Relaxed structures: GaSb/In0.625Ga0.375As0.875Sb0.125 on GaSb(001)

Each layer is strained to the substrate's lattice, and an alloy is one quasirandom cell.

A superlattice of the two layers (As22Ga33In15Sb26), relaxed in r2SCAN:
96
Lattice="8.6394 0 0 0 8.6394 0 0 0 35.8695" pbc="T T T"
Ga 0.018 4.335 0.736
Ga 4.303 4.335 0.722
Ga 0.018 8.628 0.718
Ga 4.305 8.627 0.706
Sb 6.478 0.004 2.225
Sb 6.477 4.318 2.236
Sb 2.164 4.339 2.273
Sb 2.165 8.623 2.26
Ga 2.163 2.158 3.77
Ga 6.479 2.158 3.765
Ga 2.163 6.485 3.805
Ga 6.48 6.484 3.759
Sb 0 2.159 5.3
Sb 4.322 2.159 5.303
Sb 4.331 6.482 5.311
Sb 8.63 6.482 5.309
Ga 4.324 0.002 6.838
Ga 8.637 0.003 6.838
Ga 4.324 4.319 6.835
Ga 8.637 4.319 6.835
Sb 2.162 0 8.366
Sb 6.48 0.002 8.371
Sb 2.162 4.321 8.365
Sb 6.48 4.32 8.37
Ga 2.162 2.16 9.898
Ga 6.479 2.16 9.899
Ga 2.162 6.481 9.901
Ga 6.479 6.481 9.902
Sb -0.001 2.158 11.423
Sb 4.322 2.159 11.431
Sb 0.001 6.482 11.431
Sb 4.321 6.482 11.438
Ga 4.322 0.004 12.973
Ga 8.638 0.005 12.962
Ga 4.322 4.316 12.966
Ga 8.638 4.316 12.953
Sb 2.154 0.012 14.495
Sb 6.486 0.004 14.505
Sb 2.154 4.308 14.482
Sb 6.487 4.316 14.492
Ga 2.151 2.167 16.045
Ga 6.49 2.167 16.043
Ga 2.15 6.473 15.994
Ga 6.491 6.473 16.029
Sb 4.322 2.172 17.549
Sb 0.019 6.469 17.542
Sb 4.303 6.466 17.502
Sb 8.639 2.17 17.586
In 0.025 4.341 19.347
In 4.297 4.343 19.297
In 0.025 8.617 19.31
In 4.299 8.617 19.252
As 2.19 0 20.837
As 6.456 4.413 20.817
As 6.454 8.545 20.761
As 2.186 4.316 20.894
Ga 2.198 2.129 22.192
In 6.432 2.135 22.206
Ga 2.193 6.505 22.172
Ga 6.439 6.505 22.162
As 8.637 6.52 23.395
As 0.111 2.112 23.506
As 4.311 6.506 23.566
As 4.2 2.123 23.678
Ga 4.269 4.348 24.889
In 0.041 4.351 24.865
In 0.033 8.596 25.035
Ga 4.276 8.595 25.045
As 6.377 -0.001 26.407
Sb 6.389 4.307 26.413
Sb 2.243 4.416 26.54
As 2.253 8.537 26.526
Ga 2.201 6.582 28.038
In 6.445 6.57 28.03
In 2.197 2.059 28.058
In 6.438 2.058 28.052
As 0.112 6.527 29.401
As 8.637 2.124 29.53
As 4.21 6.526 29.486
As 4.32 2.127 29.618
In 0.047 4.367 30.96
In 4.276 4.369 31.021
In 0.045 8.6 31.043
In 4.279 8.6 31.104
As 6.496 4.446 32.458
As 6.497 8.52 32.522
As 2.144 4.325 32.591
As 2.144 0 32.651
Ga 2.149 2.173 33.93
In 6.488 2.178 33.859
Ga 2.15 6.47 33.927
Ga 6.493 6.468 33.901
As 4.324 6.471 35.231
As 0.083 2.171 35.31
As 4.236 2.17 35.29
As 8.638 6.471 35.253
